Relaxed surfaces of CHf2B2 (R-3m)

Miller indices refer to the conventional cell with roughly a = 3.2 Å, c = 18.7 Å. A slab's termination, or an adsorbate's site, needn't be the most stable one. Unless it was free, the lattice is the bulk crystal's, which may come from another functional.

A (01-15) slab (12 B, 6 C and 12 Hf atoms), relaxed in r2SCAN:
30
Lattice="3.2 0 0 1.6 7.7092 0 0 0 26.7758" pbc="T T F"
B 3.2 2.497 7.656
C 3.2 6.101 7.73
Hf 1.6 4.472 7.804
Hf 1.6 7.659 7.957
B 1.6 1.91 8.148
B 1.6 0.843 9.722
Hf 3.2 2.797 10.044
C 1.6 4.392 10.021
Hf 3.2 6.002 10.116
B 3.2 0.204 10.387
B 1.6 6.892 11.939
Hf 1.6 1.122 12.234
C 3.2 2.725 12.275
Hf 1.6 4.342 12.33
B 3.2 6.262 12.61
B 3.2 5.243 14.166
Hf 1.6 7.163 14.446
C 1.6 1.071 14.501
Hf 3.2 2.674 14.541
B 1.6 4.613 14.837
B 1.6 3.591 16.389
Hf 1.6 0.999 16.731
Hf 3.2 5.503 16.66
C 1.6 7.114 16.755
B 3.2 2.953 17.054
B 3.2 1.885 18.628
Hf 1.6 3.846 18.818
C 3.2 5.404 19.046
Hf 1.6 7.033 18.972
B 1.6 1.299 19.12

A (01-18) slab (12 B, 6 C and 12 Hf atoms), relaxed in r2SCAN with the first 12 atoms held:
30
Lattice="3.2 0 0 0 9.6287 0 0 0 25.4416" pbc="T T F"
B 0 0.232 10.836
Hf 0 2.821 11.053
C 1.6 4.369 11.465
Hf 0 5.916 11.877
B 0 8.505 12.094
B 1.6 7.734 12.612
Hf 1.6 0.694 12.83
C 0 2.242 13.241
Hf 1.6 3.789 13.653
B 1.6 6.378 13.871
B 0 5.607 14.389
Hf 0 8.196 14.606
Hf 0 7.245 7.571
C 1.6 8.697 7.826
Hf 0 0.594 8.44
B 0 3.057 8.685
B 1.6 2.386 9.019
Hf 1.6 4.919 9.271
C 0 6.497 9.608
Hf 1.6 8.065 10.142
B 1.6 0.996 10.325
C 1.6 0.098 15.035
Hf 0 1.679 15.392
B 0 4.244 15.673
B 1.6 3.52 16.195
Hf 1.6 6.067 16.327
C 0 7.551 16.871
Hf 1.6 9.157 17.212
B 1.6 2.041 17.314
B 0 1.362 17.692
